Relaxed structures: Fm-3m Pt(111) on Fm-3m Ni(111)

3 cells of Pt(111) on 4 of Ni(111), with [11-2] along [10-1]; the film is strained by +1.8% and +1.8% in the plane and −2.2% along its normal. The learned potential PET-MAD placed the film on the substrate, for up to three pairs of terminations. DFT then relaxed up to 6 Å on each side of the interface, with the rest of the substrate held and the rest of the film rigid, and the same atoms of each slab alone.

The strained slab of Fm-3m Pt(111) alone (Pt18), relaxed in r2SCAN+rVV10:
18
Lattice="4.9059 0 0 -2.4529 4.2486 0 0 0 25.6" pbc="T T F"
Pt 1.209 0.679 7.299
Pt 3.663 2.095 7.299
Pt 1.209 3.511 7.3
Pt 2.843 0.677 9.533
Pt 0.39 2.093 9.534
Pt 2.843 3.51 9.533
Pt 4.485 0.69 11.721
Pt 2.033 2.106 11.721
Pt -0.421 3.523 11.721
Pt 1.217 0.694 13.899
Pt 3.67 2.11 13.899
Pt 1.217 3.526 13.899
Pt 2.853 0.695 16.097
Pt 0.4 2.111 16.097
Pt 2.853 3.528 16.097
Pt 4.488 0.698 18.334
Pt 2.035 2.115 18.334
Pt -0.418 3.531 18.334
